Relaxed crystal structures

CaIr6Si4 (P-6m2), relaxed in r2SCAN:
{"group": "P-6m2", "cell": {"a": 7.005, "c": 3.795}, "sites": [["Ca", "1a", 0, 0, 0], ["Ir", "3j", 0.5332, 0.4668, 0], ["Ir", "3k", 0.1988, 0.8012, 0.5], ["Si", "1c", "1/3", "2/3", 0], ["Si", "3k", 0.8039, 0.1961, 0.5]]}

IrSi3As3 (Cm), relaxed in r2SCAN:
{"group": "Cm", "cell": {"a": 6.884, "b": 7.503, "c": 5.717, "beta": 118.46}, "sites": [["Ir", "2a", 0, 0, 0], ["Si", "2a", 0.385, 0, 0.1383], ["As", "2a", 0.5687, 0, 0.8662], ["As", "4b", 0.0592, 0.2282, 0.3579], ["Si", "4b", 0.9291, 0.2133, 0.6699]]}

IrSi4As2 (Cm), relaxed in r2SCAN:
{"group": "Cm", "cell": {"a": 6.806, "b": 7.508, "c": 5.649, "beta": 117.25}, "sites": [["Ir", "2a", 0, 0, 0], ["Si", "2a", 0.3921, 0, 0.1271], ["Si", "2a", 0.5998, 0, 0.8682], ["As", "4b", 0.0683, 0.2296, 0.3553], ["Si", "4b", 0.9366, 0.2195, 0.6775]]}

IrSi3As3 (Cmc21), relaxed in r2SCAN:
{"group": "Cmc2_1", "cell": {"a": 7.536, "b": 6.921, "c": 10.045}, "sites": [["Ir", "4a", 0, 0.1366, 0], ["Si", "4a", 0, 0.462, 0.064], ["As", "4a", 0, 0.7488, 0.9313], ["As", "8b", 0.2423, 0.058, 0.1774], ["Si", "8b", 0.2126, 0.1918, 0.8338]]}

IrSi3As3 (Pmn21), relaxed in r2SCAN:
{"group": "Pmn2_1", "cell": {"a": 7.484, "b": 5.757, "c": 6.051}, "sites": [["Ir", "2a", 0, 0.9832, 0], ["Si", "2a", 0, 0.8471, 0.3678], ["As", "2a", 0, 0.1707, 0.5962], ["As", "4b", 0.232, 0.3065, 0.0456], ["Si", "4b", 0.2168, 0.7042, 0.9333]]}

IrSi3As3 (P1), relaxed in r2SCAN:
{"group": "P1", "cell": {"a": 5.09, "b": 5.071, "c": 5.742, "alpha": 108.35, "beta": 108.32, "gamma": 95.3}, "sites": [["Ir", "1a", 0, 0, 0], ["Si", "1a", 0.3993, 0.3963, 0.1259], ["Si", "1a", 0.6046, 0.5911, 0.8766], ["Si", "1a", 0.7208, 0.1568, 0.6773], ["As", "1a", 0.832, 0.2739, 0.3454], ["As", "1a", 0.3052, 0.8399, 0.3509], ["As", "1a", 0.1641, 0.7048, 0.666]]}

Ir2Si3Te3 (R-3), relaxed in r2SCAN:
{"group": "R-3", "cell": {"a": 12.477, "c": 15.445}, "sites": [["Ir", "6c", 0, 0, 0.237], ["Ir", "18f", 0.6687, 0.8282, 0.5744], ["Si", "18f", 0.8358, 0.0018, 0.1607], ["Si", "18f", 0.9433, 0.2148, 0.5552], ["Te", "18f", 0.9279, 0.2107, 0.0697], ["Te", "18f", 0.8388, 0.0256, 0.6658]]}

CaRe6Si4 (P-6m2), relaxed in r2SCAN:
{"group": "P-6m2", "cell": {"a": 7.692, "c": 3.179}, "sites": [["Ca", "1a", 0, 0, 0], ["Re", "3j", 0.5381, 0.4619, 0], ["Re", "3k", 0.1985, 0.8015, 0.5], ["Si", "1c", "1/3", "2/3", 0], ["Si", "3k", 0.8211, 0.1789, 0.5]]}

CaOs6Si4 (P-6m2), relaxed in r2SCAN:
{"group": "P-6m2", "cell": {"a": 7.685, "c": 3.082}, "sites": [["Ca", "1a", 0, 0, 0], ["Os", "3j", 0.5418, 0.4582, 0], ["Os", "3k", 0.1936, 0.8064, 0.5], ["Si", "1c", "1/3", "2/3", 0], ["Si", "3k", 0.8214, 0.1786, 0.5]]}

IrSi3As3 (P21), relaxed in r2SCAN:
{"group": "P2_1", "cell": {"a": 6.888, "b": 6.07, "c": 6.275, "beta": 95.79}, "sites": [["Ir", "2a", 0.1252, 0, 0.7419], ["Si", "2a", 0.4427, 0.921, 0.6675], ["Si", "2a", 0.2151, 0.9358, 0.1019], ["Si", "2a", 0.7842, 0.8665, 0.192], ["As", "2a", 0.7644, 0.0424, 0.8412], ["As", "2a", 0.012, 0.1091, 0.3556], ["As", "2a", 0.5037, 0.0284, 0.3118]]}

ScIr3Si7 (R-3c), relaxed in r2SCAN:
{"group": "R-3c", "cell": {"a": 7.521, "c": 19.907}, "sites": [["Sc", "6b", 0, 0, 0], ["Ir", "18e", 0.3238, 0, 0.25], ["Si", "36f", 0.5344, 0.6786, 0.0291], ["Si", "6a", 0, 0, 0.25]]}

LuIr3Si7 (R-3c), relaxed in r2SCAN:
{"group": "R-3c", "cell": {"a": 7.557, "c": 20.033}, "sites": [["Lu", "6b", 0, 0, 0], ["Ir", "18e", 0.3224, 0, 0.25], ["Si", "36f", 0.5341, 0.6787, 0.0288], ["Si", "6a", 0, 0, 0.25]]}
